Relaxed structures: Pnma Sb2Se3(100) on R-3c Al2O3(0001)

2 cells of Sb2Se3(100) on 5 of Al2O3(0001), with [010] along [10-10]; the film is strained by +3.0% and +2.0% in the plane and −1.9% along its normal. The learned potential PET-MAD placed the film on the substrate, for up to three pairs of terminations. DFT then relaxed up to 6 Å on each side of the interface, with the rest of the substrate held and the rest of the film rigid, and the same atoms of each slab alone.

The interface (80 Al, 120 O, 32 Sb and 48 Se atoms), relaxed in r2SCAN+rVV10:
280
Lattice="0 8.2256 0 -11.8726 -4.1128 0 0 0 53.76" pbc="T T F"
Al -7.123 -1.37 6.629
Al -9.498 2.742 6.629
Al -4.748 2.742 6.629
Al 0.001 2.742 6.629
Al -2.374 6.855 6.629
O -11.069 -2.845 6.822
O -8.802 -1.332 6.822
O -4.053 -1.332 6.822
O -10.998 0.062 6.822
O -6.249 0.062 6.822
O -1.5 0.062 6.822
O -8.694 1.268 6.822
O -3.945 1.268 6.822
O -11.176 2.781 6.822
O -6.427 2.781 6.822
O -1.678 2.781 6.822
O -8.623 4.175 6.822
O -3.874 4.175 6.822
O -6.32 5.381 6.822
O -1.571 5.381 6.822
Al -9.498 -2.743 7.705
Al -7.123 1.37 7.705
Al -2.374 1.37 7.705
Al -4.749 5.483 7.705
Al 0 5.483 7.705
Al -9.498 0 7.968
Al -4.749 0 7.968
Al 0 0 7.968
Al -7.123 4.112 7.968
Al -2.374 4.112 7.968
O -8.02 -2.742 8.97
O -10.239 -1.463 8.968
O -5.489 -1.463 8.968
O -7.861 0.089 8.969
O -3.112 0.089 8.969
O -10.395 1.371 8.97
O -5.646 1.371 8.97
O -0.896 1.371 8.97
O -7.864 2.649 8.968
O -3.115 2.649 8.968
O -10.235 4.202 8.969
O -5.486 4.202 8.969
O -0.737 4.202 8.969
O -3.271 5.484 8.97
O -0.74 6.762 8.968
Al -7.123 -1.372 9.843
Al -9.498 2.741 9.843
Al -4.749 2.741 9.843
Al 0 2.741 9.843
Al -2.374 6.854 9.843
Al -9.498 -2.742 10.3
Al -7.124 1.371 10.3
Al -2.375 1.371 10.3
Al -4.749 5.484 10.3
Al 0 5.484 10.3
O -11.145 -2.631 11.146
O -8.578 -1.371 11.146
O -11.145 -0.111 11.146
O -6.396 -0.111 11.146
O -1.647 -0.111 11.146
O -8.771 1.482 11.146
O -4.022 1.482 11.146
O -10.953 2.742 11.146
O -6.203 2.742 11.146
O -1.454 2.742 11.146
O -8.771 4.001 11.146
O -4.022 4.001 11.146
O -6.396 5.595 11.146
O -1.647 5.595 11.146
O -3.829 6.855 11.146
Al -9.498 0 11.984
Al -4.749 0 11.984
Al 0 0 11.984
Al -7.124 4.113 11.984
Al -2.374 4.113 11.984
Al -7.124 -1.371 12.467
Al -9.498 2.742 12.467
Al -4.749 2.742 12.467
Al 0 2.742 12.467
Al -2.374 6.855 12.467
O -10.225 -1.259 13.305
O -5.476 -1.259 13.305
O -8.044 0 13.305
O -3.295 0 13.305
O -10.225 1.26 13.305
O -5.476 1.26 13.305
O -0.727 1.259 13.305
O -7.851 2.853 13.305
O -3.102 2.853 13.305
O -10.418 4.113 13.305
O -5.669 4.113 13.305
O -0.92 4.113 13.305
O -7.851 5.372 13.305
O -3.102 5.372 13.305
O -0.727 6.966 13.305
Al -9.498 -2.742 14.143
Al -7.124 1.371 14.143
Al -2.374 1.371 14.143
Al -4.749 5.484 14.143
Al 0 5.484 14.143
Al -9.498 0 14.625
Al -4.749 0 14.625
Al 0 0 14.625
Al -7.124 4.113 14.625
Al -2.374 4.113 14.625
O -10.953 -2.742 15.463
O -8.771 -1.482 15.463
O -11.145 0.111 15.463
O -6.396 0.111 15.463
O -1.647 0.111 15.463
O -8.578 1.371 15.463
O -3.829 1.371 15.463
O -11.145 2.631 15.463
O -6.396 2.63 15.463
O -1.647 2.631 15.463
O -8.771 4.224 15.463
O -4.022 4.224 15.463
O -6.203 5.484 15.463
O -1.454 5.484 15.463
O -4.022 6.743 15.463
Al -7.124 -1.371 16.301
Al -9.498 2.742 16.301
Al -4.749 2.742 16.301
Al 0 2.742 16.301
Al -2.374 6.855 16.301
Al -9.498 -2.742 16.784
Al -7.124 1.371 16.784
Al -2.374 1.371 16.784
Al -4.749 5.484 16.784
Al 0 5.484 16.784
O -7.851 -2.631 17.622
O -10.418 -1.371 17.622
O -5.669 -1.371 17.622
O -7.851 -0.111 17.622
O -3.102 -0.111 17.622
O -10.225 1.482 17.622
O -5.476 1.482 17.622
O -0.727 1.482 17.622
O -8.044 2.742 17.622
O -3.295 2.742 17.622
O -10.225 4.001 17.622
O -5.476 4.001 17.622
O -0.727 4.001 17.622
O -3.102 5.595 17.622
O -0.92 6.855 17.622
Al -9.511 -0.003 18.48
Al -4.745 -0.005 18.474
Al -0.007 0.006 18.456
Al -7.117 4.112 18.481
Al -2.368 4.114 18.464
Al -7.127 -1.368 18.923
Al -9.495 2.744 18.898
Al -4.744 2.743 18.921
Al -0.006 2.738 18.939
Al -2.377 6.853 18.938
O -11.126 -2.844 19.786
O -8.759 -1.272 19.83
O -4.028 -1.275 19.786
O -10.963 0.002 19.789
O -6.242 -0.004 19.822
O -1.462 0.008 19.757
O -8.772 1.306 19.839
O -4.022 1.281 19.809
O -11.097 2.825 19.809
O -6.376 2.841 19.81
O -1.646 2.832 19.788
O -8.62 4.098 19.834
O -3.865 4.116 19.808
O -6.398 5.4 19.82
O -1.641 5.374 19.763
Al -9.534 -2.728 20.833
Al -7.119 1.371 20.827
Al -2.366 1.356 20.788
Al -4.726 5.497 20.821
Al -0.021 5.475 20.77
Al -0.014 -0.001 21.034
Al -9.537 -0.015 21.103
Al -4.724 -0.013 21.081
Al -7.119 4.123 21.09
Al -2.374 4.127 21.052
O -3.155 0.079 21.933
O -0.875 1.289 21.903
Al -9.496 2.738 21.868
O -3.054 2.703 21.947
O -0.801 4.23 21.903
O -3.223 5.448 21.934
O -0.706 6.805 21.86
O -10.266 -1.41 21.982
Al -7.124 -1.366 22.036
O -5.438 -1.409 21.974
O -7.95 0.103 21.967
O -10.397 1.305 21.977
O -5.61 1.301 21.955
O -7.805 2.706 21.961
O -10.327 4.215 21.964
O -5.547 4.222 21.961
O -8.017 5.427 21.967
Al -4.736 2.743 22.069
Al -0.08 2.739 22.301
Al -2.342 6.856 22.345
Se -1.17 2.781 24.601
Se -1.529 6.916 24.76
Sb -11.575 0.819 25.098
Sb -11.434 -3.37 25.224
Se -4.445 0.71 25.317
Se -4.447 4.786 25.303
Se -9.424 -1.392 26.283
Se -9.354 2.784 26.363
Sb -3.647 2.756 26.813
Sb -3.509 6.85 26.763
Sb -7.286 0.706 27.239
Sb -7.424 4.862 27.202
Se -0.469 0.695 27.649
Se -0.439 4.852 27.602
Se -5.877 -1.339 28.355
Se -5.846 2.741 28.383
Sb -10.585 -1.34 28.633
Sb -10.571 2.759 28.663
Se -8.697 0.698 29.427
Se -8.7 4.838 29.454
Se -2.831 2.797 30.338
Se -2.831 6.91 30.338
Sb -4.633 0.769 31.097
Sb -4.633 4.882 31.097
Se -11.732 -3.373 31.334
Se -11.732 0.74 31.334
Se -6.546 -1.33 32.127
Se -6.546 2.783 32.127
Sb -1.21 2.796 32.444
Sb -1.21 6.909 32.444
Sb -8.949 0.752 33.154
Sb -8.949 4.865 33.154
Se -3.594 0.762 33.469
Se -3.594 4.875 33.469
Se -10.281 -1.305 34.284
Se -10.281 2.808 34.284
Sb -5.529 -1.328 34.506
Sb -5.529 2.785 34.506
Se -7.324 0.754 35.264
Se -7.324 4.867 35.264
Se -1.394 2.813 36.214
Se -1.394 6.926 36.214
Sb -11.466 -3.38 36.976
Sb -11.466 0.733 36.976
Se -4.367 0.756 37.209
Se -4.367 4.869 37.209
Se -9.54 -1.295 38.006
Se -9.54 2.818 38.006
Sb -3.02 2.818 38.319
Sb -3.02 6.93 38.319
Sb -7.156 0.746 39.033
Sb -7.156 4.859 39.033
Se -0.627 0.73 39.35
Se -0.627 4.843 39.35
Se -5.816 -1.313 40.157
Se -5.816 2.8 40.157
Sb -10.569 -1.299 40.38
Sb -10.569 2.813 40.38
Se -8.77 0.74 41.148
Se -8.77 4.852 41.148
Se -2.831 2.797 42.098
Se -2.831 6.91 42.098
Sb -4.638 0.742 42.888
Sb -4.638 4.855 42.888
Se -11.737 -3.376 43.148
Se -11.737 0.736 43.148
Se -6.542 -1.319 43.877
Se -6.542 2.794 43.877
Sb -1.276 2.797 44.23
Sb -1.276 6.909 44.23
Sb -9.172 0.738 45.062
Sb -9.172 4.851 45.062
Se -3.542 0.737 45.223
Se -3.542 4.85 45.223
Se -10.374 -1.322 46.281
Sb -5.623 -1.312 46.265
Se -10.374 2.791 46.281
Sb -5.623 2.801 46.265
Se -7.329 0.741 47.07
Se -7.329 4.853 47.07

The strained slab of Pnma Sb2Se3(100) alone (32 Sb and 48 Se atoms), relaxed in r2SCAN+rVV10:
80
Lattice="0 8.2256 0 -11.8726 -4.1128 0 0 0 35.84" pbc="T T F"
Se -1.468 2.743 6.634
Se -1.47 6.857 6.634
Sb -11.64 -3.422 7.417
Sb -11.627 0.692 7.423
Se -4.481 0.685 7.419
Se -4.477 4.798 7.417
Se -9.583 -1.372 8.46
Se -9.58 2.734 8.459
Sb -3.296 2.74 8.655
Sb -3.296 6.854 8.655
Sb -7.293 0.688 9.437
Sb -7.286 4.8 9.438
Se -0.665 0.685 9.816
Se -0.664 4.796 9.815
Se -5.866 -1.372 10.495
Se -5.864 2.741 10.493
Sb -10.647 -1.392 10.809
Sb -10.639 2.721 10.811
Se -8.809 0.682 11.581
Se -8.809 4.795 11.578
Se -2.917 2.768 12.493
Se -2.917 6.881 12.493
Sb -4.718 0.74 13.252
Sb -4.718 4.852 13.252
Se -11.817 -3.402 13.489
Se -11.817 0.71 13.489
Se -6.631 -1.36 14.282
Se -6.631 2.753 14.282
Sb -1.296 2.767 14.6
Sb -1.296 6.88 14.6
Sb -9.035 0.723 15.309
Sb -9.035 4.836 15.309
Se -3.679 0.732 15.624
Se -3.679 4.845 15.624
Se -10.366 -1.335 16.439
Se -10.366 2.778 16.439
Sb -5.614 -1.357 16.662
Sb -5.614 2.756 16.662
Se -7.41 0.725 17.419
Se -7.41 4.838 17.419
Se -1.48 2.784 18.369
Se -1.48 6.896 18.369
Sb -11.551 -3.409 19.132
Sb -11.551 0.703 19.132
Se -4.452 0.726 19.364
Se -4.452 4.839 19.364
Se -9.626 -1.324 20.162
Se -9.626 2.788 20.162
Sb -3.106 2.788 20.474
Sb -3.106 6.901 20.474
Sb -7.241 0.716 21.189
Sb -7.241 4.829 21.189
Se -0.712 0.701 21.505
Se -0.712 4.814 21.505
Se -5.902 -1.342 22.312
Se -5.902 2.771 22.312
Sb -10.655 -1.329 22.535
Sb -10.655 2.784 22.535
Se -8.855 0.71 23.303
Se -8.855 4.823 23.303
Se -2.917 2.768 24.253
Se -2.917 6.881 24.253
Sb -4.724 0.713 25.044
Sb -4.724 4.826 25.044
Se -11.822 -3.406 25.303
Se -11.822 0.707 25.303
Se -6.627 -1.348 26.032
Se -6.627 2.765 26.032
Sb -1.362 2.767 26.385
Sb -1.362 6.88 26.385
Sb -9.258 0.709 27.218
Sb -9.258 4.822 27.218
Se -3.628 0.708 27.379
Se -3.628 4.821 27.379
Se -10.459 -1.351 28.436
Sb -5.708 -1.341 28.421
Se -10.459 2.762 28.436
Sb -5.708 2.772 28.421
Se -7.414 0.711 29.225
Se -7.414 4.824 29.225
